Relaxed structures from a DFT study of Mo(cyclo[C(CH2CH2)CHCHCHCH]) adsorbed on Mo(110)

They can include metastable forms and reference structures, such as a clean host or a free molecule. Learned potentials proposed many of the starting structures, and made any amorphous part.

A slab (C7H8Mo65), relaxed in rev-vdW-DF2 with the first 32 atoms held:
80
Lattice="10.9074 0 0 -3.6358 10.2836 0 0 0 25" pbc="T T F"
Mo 0 0 6
Mo 2.727 0 6
Mo 5.454 0 6
Mo 8.181 0 6
Mo -0.909 2.571 6
Mo 1.818 2.571 6
Mo 4.545 2.571 6
Mo 7.272 2.571 6
Mo -1.818 5.142 6
Mo 0.909 5.142 6
Mo 3.636 5.142 6
Mo 6.363 5.142 6
Mo -2.727 7.713 6
Mo 0 7.713 6
Mo 2.727 7.713 6
Mo 5.454 7.713 6
Mo 0.909 1.285 8.226
Mo 3.636 1.285 8.226
Mo 6.363 1.285 8.226
Mo 9.089 1.285 8.226
Mo 0 3.856 8.226
Mo 2.727 3.856 8.226
Mo 5.454 3.856 8.226
Mo 8.181 3.856 8.226
Mo -0.909 6.427 8.226
Mo 1.818 6.427 8.226
Mo 4.545 6.427 8.226
Mo 7.272 6.427 8.226
Mo -1.818 8.998 8.226
Mo 0.909 8.998 8.226
Mo 3.636 8.998 8.226
Mo 6.363 8.998 8.226
Mo 8.192 0.017 10.449
Mo 0.896 5.116 10.432
Mo 2.731 7.705 10.449
Mo 5.451 0.003 10.47
Mo 1.828 2.558 10.473
Mo 4.54 2.572 10.466
Mo 7.264 2.584 10.461
Mo 9.993 2.572 10.464
Mo 3.635 5.125 10.462
Mo 6.369 5.147 10.454
Mo 9.08 5.147 10.456
Mo -2.721 7.716 10.462
Mo -0.002 7.713 10.457
Mo 5.465 7.722 10.467
Mo -3.625 10.281 10.473
Mo -0.895 10.277 10.472
Mo 0.892 1.268 12.59
Mo 6.382 1.292 12.611
Mo 9.09 1.274 12.588
Mo 5.465 3.833 12.64
Mo -0.038 3.855 12.556
Mo 8.159 3.854 12.619
Mo -0.933 6.437 12.604
Mo 1.797 6.425 12.577
Mo 7.295 6.415 12.614
Mo -1.785 9.002 12.619
Mo 3.667 9.049 12.62
Mo 6.404 8.973 12.626
Mo 3.678 1.28 12.655
Mo 2.713 3.832 12.667
Mo 4.596 6.441 12.667
Mo 0.948 9.007 12.677
C 3.927 3.241 14.479
H 1.843 4.096 14.45
Mo 3.009 7.492 14.481
H 3.963 2.179 14.831
H 4.93 3.668 14.77
C 2.784 3.988 15.163
C 2.986 5.36 15.734
H 5.208 5.719 15.777
H 2.314 3.33 15.916
C 4.2 6.073 15.981
H 0.853 5.911 16.154
C 1.908 6.169 16.215
C 3.868 7.298 16.645
C 2.449 7.351 16.787
H 4.579 8.046 16.988
H 1.877 8.159 17.239

A slab (C7H8Mo65), relaxed in rev-vdW-DF2 with the first 32 atoms held:
80
Lattice="10.9074 0 0 -3.6358 10.2836 0 0 0 25" pbc="T T F"
Mo 0 0 6
Mo 2.727 0 6
Mo 5.454 0 6
Mo 8.181 0 6
Mo -0.909 2.571 6
Mo 1.818 2.571 6
Mo 4.545 2.571 6
Mo 7.272 2.571 6
Mo -1.818 5.142 6
Mo 0.909 5.142 6
Mo 3.636 5.142 6
Mo 6.363 5.142 6
Mo -2.727 7.713 6
Mo 0 7.713 6
Mo 2.727 7.713 6
Mo 5.454 7.713 6
Mo 0.909 1.285 8.226
Mo 3.636 1.285 8.226
Mo 6.363 1.285 8.226
Mo 9.089 1.285 8.226
Mo 0 3.856 8.226
Mo 2.727 3.856 8.226
Mo 5.454 3.856 8.226
Mo 8.181 3.856 8.226
Mo -0.909 6.427 8.226
Mo 1.818 6.427 8.226
Mo 4.545 6.427 8.226
Mo 7.272 6.427 8.226
Mo -1.818 8.998 8.226
Mo 0.909 8.998 8.226
Mo 3.636 8.998 8.226
Mo 6.363 8.998 8.226
Mo 0.02 0.021 10.432
Mo 3.624 5.125 10.449
Mo 5.463 7.712 10.449
Mo 8.18 0.002 10.457
Mo 1.816 2.576 10.463
Mo 4.551 2.562 10.473
Mo 7.27 2.564 10.462
Mo 9.991 2.579 10.456
Mo 0.895 5.144 10.46
Mo 6.358 5.128 10.467
Mo 9.087 5.134 10.454
Mo -2.711 7.719 10.462
Mo -0.002 7.717 10.466
Mo 2.724 7.715 10.47
Mo -0.894 10.278 10.473
Mo 1.829 10.273 10.472
Mo 0.897 1.322 12.557
Mo 3.647 1.308 12.59
Mo 6.37 1.254 12.619
Mo 9.072 1.305 12.604
Mo 5.491 3.827 12.626
Mo 8.2 3.838 12.613
Mo -0.005 3.878 12.619
Mo 2.739 3.861 12.587
Mo -0.882 6.426 12.64
Mo 1.819 6.406 12.611
Mo 4.508 6.382 12.619
Mo 6.357 9.019 12.578
Mo 7.278 6.375 12.667
Mo -1.8 9.021 12.666
Mo 0.928 8.96 12.656
Mo 3.641 8.958 12.677
Mo 5.763 7.513 14.482
C -0.829 8.077 14.474
H -2.336 9.751 14.453
H -0.891 6.988 14.768
H 0.185 8.402 14.823
C -1.916 8.9 15.162
C 7.769 8.244 15.733
H 8.179 6.031 15.754
H -1.455 9.562 15.917
C 7.507 6.859 15.968
C 6.646 8.982 16.225
H 6.533 10.063 16.175
C 6.244 6.752 16.636
C 5.717 8.07 16.793
H 5.781 5.828 16.973
H 4.766 8.332 17.25

A slab (C7H8Mo65), relaxed in rev-vdW-DF2 with the first 32 atoms held:
80
Lattice="10.9074 0 0 -3.6358 10.2836 0 0 0 25" pbc="T T F"
Mo 0 0 6
Mo 2.727 0 6
Mo 5.454 0 6
Mo 8.181 0 6
Mo -0.909 2.571 6
Mo 1.818 2.571 6
Mo 4.545 2.571 6
Mo 7.272 2.571 6
Mo -1.818 5.142 6
Mo 0.909 5.142 6
Mo 3.636 5.142 6
Mo 6.363 5.142 6
Mo -2.727 7.713 6
Mo 0 7.713 6
Mo 2.727 7.713 6
Mo 5.454 7.713 6
Mo 0.909 1.285 8.226
Mo 3.636 1.285 8.226
Mo 6.363 1.285 8.226
Mo 9.089 1.285 8.226
Mo 0 3.856 8.226
Mo 2.727 3.856 8.226
Mo 5.454 3.856 8.226
Mo 8.181 3.856 8.226
Mo -0.909 6.427 8.226
Mo 1.818 6.427 8.226
Mo 4.545 6.427 8.226
Mo 7.272 6.427 8.226
Mo -1.818 8.998 8.226
Mo 0.909 8.998 8.226
Mo 3.636 8.998 8.226
Mo 6.363 8.998 8.226
Mo 1.832 2.59 10.446
Mo 5.433 7.694 10.446
Mo 2.735 0.01 10.455
Mo 8.182 0.002 10.481
Mo -0.894 2.583 10.455
Mo 4.551 2.573 10.454
Mo 7.29 2.562 10.476
Mo -1.816 5.137 10.457
Mo 3.638 5.145 10.464
Mo 6.367 5.136 10.461
Mo 0.904 5.152 10.468
Mo -0.002 7.719 10.463
Mo 2.719 7.703 10.455
Mo 8.179 7.703 10.455
Mo 1.824 10.282 10.466
Mo 7.266 10.279 10.453
Mo 3.681 1.263 12.634
Mo 6.305 1.336 12.634
Mo 0.951 1.376 12.557
Mo 8.18 3.839 12.607
Mo -0.047 3.892 12.627
Mo 2.725 3.86 12.575
Mo 5.446 3.876 12.607
Mo -0.908 6.419 12.618
Mo 1.825 6.432 12.602
Mo 4.561 6.443 12.595
Mo 7.299 6.405 12.597
Mo 0.883 8.999 12.595
Mo 3.674 8.994 12.632
Mo 6.395 8.954 12.63
Mo -1.792 8.974 12.683
Mo 9.066 1.223 12.767
C 7.507 0.502 14.434
Mo 0.176 0.058 14.45
H 6.422 0.871 14.573
H 3.732 9.656 14.607
H 8.256 2.084 15.723
C 8.141 0.989 15.769
H 5.464 8.438 15.828
C 9.459 0.364 16.102
C 6.143 9.248 16.082
C 7.503 9.096 16.498
H 7.425 0.782 16.59
C -0.284 1.057 16.558
H -2.861 8.157 16.571
H -0.196 2.137 16.66
C 0.746 0.104 16.788
H 1.765 0.331 17.093

A slab (C7H8Mo65), relaxed in rev-vdW-DF2 with the first 32 atoms held:
80
Lattice="10.9074 0 0 -3.6358 10.2836 0 0 0 25" pbc="T T F"
Mo 0 0 6
Mo 2.727 0 6
Mo 5.454 0 6
Mo 8.181 0 6
Mo -0.909 2.571 6
Mo 1.818 2.571 6
Mo 4.545 2.571 6
Mo 7.272 2.571 6
Mo -1.818 5.142 6
Mo 0.909 5.142 6
Mo 3.636 5.142 6
Mo 6.363 5.142 6
Mo -2.727 7.713 6
Mo 0 7.713 6
Mo 2.727 7.713 6
Mo 5.454 7.713 6
Mo 0.909 1.285 8.226
Mo 3.636 1.285 8.226
Mo 6.363 1.285 8.226
Mo 9.089 1.285 8.226
Mo 0 3.856 8.226
Mo 2.727 3.856 8.226
Mo 5.454 3.856 8.226
Mo 8.181 3.856 8.226
Mo -0.909 6.427 8.226
Mo 1.818 6.427 8.226
Mo 4.545 6.427 8.226
Mo 7.272 6.427 8.226
Mo -1.818 8.998 8.226
Mo 0.909 8.998 8.226
Mo 3.636 8.998 8.226
Mo 6.363 8.998 8.226
Mo 4.53 2.551 10.436
Mo 4.548 10.272 10.446
Mo 2.725 0.001 10.464
Mo 10.892 0.011 10.468
Mo 1.813 2.574 10.455
Mo 7.28 2.565 10.476
Mo 9.982 2.576 10.475
Mo 0.905 5.139 10.459
Mo 3.631 5.135 10.457
Mo 6.367 5.137 10.453
Mo -1.817 5.158 10.459
Mo -2.719 7.731 10.451
Mo 0.01 7.712 10.469
Mo 2.734 7.707 10.466
Mo 5.459 7.723 10.462
Mo 1.824 10.279 10.469
Mo 6.351 1.242 12.577
Mo 0.945 1.286 12.596
Mo 3.625 1.299 12.582
Mo 5.437 3.834 12.613
Mo 0.02 3.871 12.582
Mo 2.709 3.875 12.597
Mo -0.859 6.418 12.621
Mo 1.827 6.434 12.621
Mo 7.333 6.496 12.58
Mo -1.81 8.998 12.584
Mo 0.902 8.995 12.607
Mo 3.647 8.977 12.612
Mo 6.32 9.056 12.624
Mo 9.108 1.333 12.675
Mo 4.536 6.441 12.68
Mo 8.157 3.835 12.786
Mo 6.367 5.248 14.459
H 9.384 1.61 14.71
C 8.72 2.541 14.673
H 9.412 3.279 15.12
H 6.792 1.621 15.166
C 7.545 2.289 15.635
H 4.688 3.053 15.823
C 6.86 3.552 16.06
C 5.448 3.785 16.087
H 7.904 1.744 16.533
C 7.492 4.751 16.509
C 5.215 5.123 16.529
H 8.565 4.917 16.585
H 4.246 5.598 16.655
C 6.486 5.715 16.791
H 6.66 6.737 17.121

A slab (C7H8Mo65), relaxed in rev-vdW-DF2 with the first 32 atoms held:
80
Lattice="10.9074 0 0 -3.6358 10.2836 0 0 0 25" pbc="T T F"
Mo 0 0 6
Mo 2.727 0 6
Mo 5.454 0 6
Mo 8.181 0 6
Mo -0.909 2.571 6
Mo 1.818 2.571 6
Mo 4.545 2.571 6
Mo 7.272 2.571 6
Mo -1.818 5.142 6
Mo 0.909 5.142 6
Mo 3.636 5.142 6
Mo 6.363 5.142 6
Mo -2.727 7.713 6
Mo 0 7.713 6
Mo 2.727 7.713 6
Mo 5.454 7.713 6
Mo 0.909 1.285 8.226
Mo 3.636 1.285 8.226
Mo 6.363 1.285 8.226
Mo 9.089 1.285 8.226
Mo 0 3.856 8.226
Mo 2.727 3.856 8.226
Mo 5.454 3.856 8.226
Mo 8.181 3.856 8.226
Mo -0.909 6.427 8.226
Mo 1.818 6.427 8.226
Mo 4.545 6.427 8.226
Mo 7.272 6.427 8.226
Mo -1.818 8.998 8.226
Mo 0.909 8.998 8.226
Mo 3.636 8.998 8.226
Mo 6.363 8.998 8.226
Mo 2.721 0 10.448
Mo 5.45 0.003 10.447
Mo -0.032 7.692 10.431
Mo 2.727 7.709 10.45
Mo 0.005 0 10.461
Mo 8.18 0.009 10.462
Mo -0.902 2.574 10.457
Mo 1.825 2.569 10.463
Mo 4.552 2.58 10.476
Mo 7.283 2.59 10.463
Mo 0.917 5.133 10.453
Mo 3.642 5.14 10.456
Mo 9.086 5.141 10.477
Mo 6.356 5.153 10.479
Mo 5.447 7.718 10.466
Mo 8.172 7.71 10.465
Mo 0.901 1.306 12.586
Mo 6.389 1.329 12.635
Mo 9.128 1.274 12.635
Mo 8.186 3.846 12.584
Mo -0.008 3.872 12.617
Mo 2.726 3.856 12.606
Mo 5.432 3.887 12.642
Mo -0.83 6.422 12.6
Mo 1.853 6.403 12.591
Mo 4.552 6.454 12.612
Mo 7.263 6.463 12.642
Mo 0.904 8.966 12.56
Mo 6.292 9.033 12.591
Mo 3.627 1.307 12.685
Mo -1.854 8.985 12.684
Mo 3.617 9.023 12.683
Mo 5.226 0.047 14.485
C -1.812 7.454 14.454
H -2.067 9.718 14.53
H -0.981 6.756 14.769
H 8.155 6.965 14.813
C -1.652 8.808 15.161
H 1.014 7.445 15.723
C -0.313 9.259 15.681
C 0.862 8.496 15.959
H -2.395 8.872 15.978
H 2.841 1.123 16.122
C 3.56 0.307 16.156
C 1.8 9.333 16.627
C 4.854 0.346 16.764
H 2.785 9.028 16.969
H 5.307 1.208 17.247

A slab (C7H8Mo65), relaxed in rev-vdW-DF2 with the first 32 atoms held:
80
Lattice="10.9074 0 0 -3.6358 10.2836 0 0 0 25" pbc="T T F"
Mo 0 0 6
Mo 2.727 0 6
Mo 5.454 0 6
Mo 8.181 0 6
Mo -0.909 2.571 6
Mo 1.818 2.571 6
Mo 4.545 2.571 6
Mo 7.272 2.571 6
Mo -1.818 5.142 6
Mo 0.909 5.142 6
Mo 3.636 5.142 6
Mo 6.363 5.142 6
Mo -2.727 7.713 6
Mo 0 7.713 6
Mo 2.727 7.713 6
Mo 5.454 7.713 6
Mo 0.909 1.285 8.226
Mo 3.636 1.285 8.226
Mo 6.363 1.285 8.226
Mo 9.089 1.285 8.226
Mo 0 3.856 8.226
Mo 2.727 3.856 8.226
Mo 5.454 3.856 8.226
Mo 8.181 3.856 8.226
Mo -0.909 6.427 8.226
Mo 1.818 6.427 8.226
Mo 4.545 6.427 8.226
Mo 7.272 6.427 8.226
Mo -1.818 8.998 8.226
Mo 0.909 8.998 8.226
Mo 3.636 8.998 8.226
Mo 6.363 8.998 8.226
Mo 0.025 0.009 10.444
Mo 7.261 2.545 10.433
Mo 0.01 7.739 10.44
Mo 2.733 0.009 10.469
Mo 1.819 2.578 10.472
Mo 4.539 2.563 10.487
Mo 9.987 2.57 10.457
Mo 0.915 5.146 10.463
Mo 3.618 5.132 10.455
Mo 6.346 5.112 10.456
Mo 9.074 5.152 10.454
Mo -2.725 7.716 10.481
Mo 2.741 7.704 10.463
Mo 5.455 7.682 10.454
Mo 1.825 10.282 10.472
Mo 4.553 10.267 10.467
Mo 3.645 1.248 12.637
Mo 0.866 1.328 12.606
Mo 6.38 1.276 12.596
Mo 9.098 1.312 12.623
Mo 5.433 3.831 12.589
Mo 2.71 3.88 12.615
Mo -0.87 6.411 12.626
Mo 1.863 6.417 12.627
Mo 0.974 8.96 12.571
Mo 3.64 9.021 12.643
Mo 6.361 9.08 12.639
Mo 0.03 3.839 12.671
Mo 8.19 3.861 12.659
Mo 4.588 6.458 12.65
Mo -1.781 9.016 12.697
Mo 7.228 6.416 12.799
Mo 8.997 5.247 14.446
C 1.804 0.282 14.487
C 5.172 8.247 14.556
H -1.25 8.417 14.565
C 5.792 6.867 14.665
H 0.969 0.955 14.825
C 7.507 8.539 14.754
C 6.235 9.236 14.812
H 2.738 0.701 14.922
C 7.259 7.067 14.889
H 4.179 8.435 15.004
C -2.057 9.144 15.03
H 5.3 6.091 15.265
H 6.063 10.189 15.315
H 7.708 6.568 15.791
H -1.732 9.036 16.085
